Relaxed surfaces of Zr3CuCo8 (R-3m)

Miller indices refer to the conventional cell with roughly a = 4.9 Å, c = 23.7 Å. A slab's termination, or an adsorbate's site, needn't be the most stable one. Unless it was free, the lattice is the bulk crystal's, which may come from another functional.

A (1 0 -1 10) slab (80 Co, 10 Cu and 30 Zr atoms), relaxed in r2SCAN:
120
Lattice="4.7921 0 0 0 32.0568 0 0 0 26.8096" pbc="T T F"
Co 2.396 4.812 7.782
Co 2.396 20.84 7.782
Zr 2.396 8.982 8.582
Zr 2.396 25.01 8.582
Co 1.175 6.585 8.677
Co 3.617 6.585 8.677
Co 1.175 22.613 8.677
Co 3.617 22.613 8.677
Co 2.396 2.681 8.755
Co 2.396 18.71 8.755
Cu 2.396 11.753 9.209
Cu 2.396 27.781 9.209
Zr 0 3.897 9.415
Zr 0 19.925 9.415
Co 0 8.316 9.699
Co 0 24.344 9.699
Zr 2.396 14.533 9.926
Zr 2.396 30.562 9.926
Co 1.18 1.003 9.964
Co 3.612 1.003 9.964
Co 1.18 17.031 9.964
Co 3.612 17.031 9.964
Co 2.396 5.107 10.106
Co 2.396 21.135 10.106
Zr 0 12.366 10.366
Zr 0 28.395 10.366
Co 1.2 10.041 10.692
Co 3.592 10.041 10.692
Co 1.2 26.069 10.692
Co 3.592 26.069 10.692
Co 0 6.158 10.815
Co 0 22.186 10.815
Co 2.396 2.824 10.98
Cu 0 15.206 11.022
Co 2.396 18.852 10.98
Cu 0 31.234 11.022
Zr 2.396 7.423 11.435
Zr 2.396 23.451 11.435
Co 2.396 11.868 11.63
Co 2.396 27.897 11.63
Zr 0 2.041 12.135
Co 1.194 4.596 12.116
Co 3.598 4.596 12.116
Zr 0 18.07 12.135
Co 1.194 20.624 12.116
Co 3.598 20.624 12.116
Co 0 8.504 12.225
Co 0 24.533 12.225
Zr 2.396 0.142 12.449
Zr 2.396 16.17 12.449
Co 1.199 13.669 12.532
Co 3.593 13.669 12.532
Co 1.199 29.698 12.532
Co 3.593 29.698 12.532
Co 2.396 9.727 12.837
Co 2.396 25.755 12.837
Co 0 6.356 13.222
Co 0 22.384 13.222
Cu 2.396 2.91 13.405
Zr 0 10.924 13.405
Cu 2.396 18.938 13.405
Zr 0 26.952 13.405
Co 0 15.492 13.588
Co 0 31.521 13.588
Co 2.396 12.122 13.972
Co 2.396 28.15 13.972
Co 1.199 8.179 14.277
Co 3.593 8.179 14.277
Co 1.199 24.207 14.277
Co 3.593 24.207 14.277
Zr 2.396 5.678 14.36
Zr 2.396 21.707 14.36
Co 0 13.344 14.585
Co 0 29.372 14.585
Co 1.194 1.224 14.693
Co 3.598 1.224 14.693
Zr 0 3.778 14.674
Co 1.194 17.252 14.693
Co 3.598 17.252 14.693
Zr 0 19.807 14.674
Co 2.396 9.98 15.179
Co 2.396 26.008 15.179
Zr 2.396 14.426 15.375
Zr 2.396 30.454 15.375
Co 2.396 2.996 15.829
Cu 0 6.642 15.787
Co 2.396 19.024 15.829
Cu 0 22.671 15.787
Co 0 15.691 15.994
Co 0 31.719 15.994
Co 1.2 11.807 16.117
Co 3.592 11.807 16.117
Co 1.2 27.836 16.117
Co 3.592 27.836 16.117
Zr 0 9.482 16.444
Zr 0 25.51 16.444
Co 2.396 0.713 16.703
Co 2.396 16.741 16.703
Co 1.18 4.817 16.846
Co 3.612 4.817 16.846
Co 1.18 20.845 16.846
Co 3.612 20.845 16.846
Zr 2.396 7.315 16.884
Zr 2.396 23.343 16.884
Co 0 13.532 17.111
Co 0 29.561 17.111
Zr 0 1.923 17.395
Zr 0 17.951 17.395
Cu 2.396 10.095 17.6
Cu 2.396 26.124 17.6
Co 2.396 3.138 18.055
Co 1.175 15.263 18.133
Co 3.617 15.263 18.133
Co 2.396 19.167 18.055
Co 1.175 31.292 18.133
Co 3.617 31.292 18.133
Zr 2.396 12.866 18.228
Zr 2.396 28.895 18.228
Co 2.396 1.008 19.027
Co 2.396 17.036 19.027

A (01-12) slab (48 Co, 6 Cu and 18 Zr atoms), relaxed in r2SCAN:
72
Lattice="4.7921 0 0 0 17.1113 0 0 0 25.5101" pbc="T T F"
Co 1.227 3.917 7.585
Co 3.565 3.917 7.585
Co 1.227 12.473 7.585
Co 3.565 12.473 7.585
Co 0 1.776 7.673
Co 0 10.332 7.673
Zr 2.396 6.85 7.757
Zr 2.396 15.406 7.757
Co 0 8.126 8.249
Co 0 16.682 8.249
Cu 0 5.696 8.702
Cu 0 14.251 8.702
Zr 2.396 1.387 8.948
Zr 2.396 9.943 8.948
Co 0 3.264 9.509
Co 0 11.82 9.509
Zr 2.396 4.584 9.868
Zr 2.396 13.139 9.868
Co 1.22 7.345 10.121
Co 3.572 7.345 10.121
Co 1.22 15.901 10.121
Co 3.572 15.901 10.121
Co 0 0.905 10.264
Co 0 9.461 10.264
Co 1.202 2.579 11.442
Co 3.59 2.579 11.442
Co 1.202 11.134 11.442
Co 3.59 11.134 11.442
Co 2.396 0.464 11.498
Co 2.396 9.02 11.498
Zr 0 5.406 11.667
Zr 0 13.962 11.667
Co 2.396 6.676 12.088
Co 2.396 15.231 12.088
Zr 0 0 12.755
Cu 2.396 4.278 12.755
Zr 0 8.556 12.755
Cu 2.396 12.833 12.755
Co 2.396 1.88 13.422
Co 2.396 10.436 13.422
Zr 0 3.149 13.843
Zr 0 11.705 13.843
Co 2.396 8.092 14.012
Co 2.396 16.647 14.012
Co 1.202 5.977 14.068
Co 3.59 5.977 14.068
Co 1.202 14.533 14.068
Co 3.59 14.533 14.068
Co 0 7.65 15.246
Co 0 16.206 15.246
Co 1.22 1.21 15.389
Co 3.572 1.21 15.389
Co 1.22 9.766 15.389
Co 3.572 9.766 15.389
Zr 2.396 3.972 15.642
Zr 2.396 12.528 15.642
Co 0 5.292 16.001
Co 0 13.847 16.001
Zr 2.396 7.169 16.562
Zr 2.396 15.724 16.562
Cu 0 2.86 16.808
Cu 0 11.415 16.808
Co 0 0.429 17.261
Co 0 8.985 17.261
Zr 2.396 1.706 17.753
Co 0 6.779 17.837
Zr 2.396 10.261 17.753
Co 0 15.335 17.837
Co 1.227 4.639 17.925
Co 3.565 4.639 17.925
Co 1.227 13.194 17.925
Co 3.565 13.194 17.925
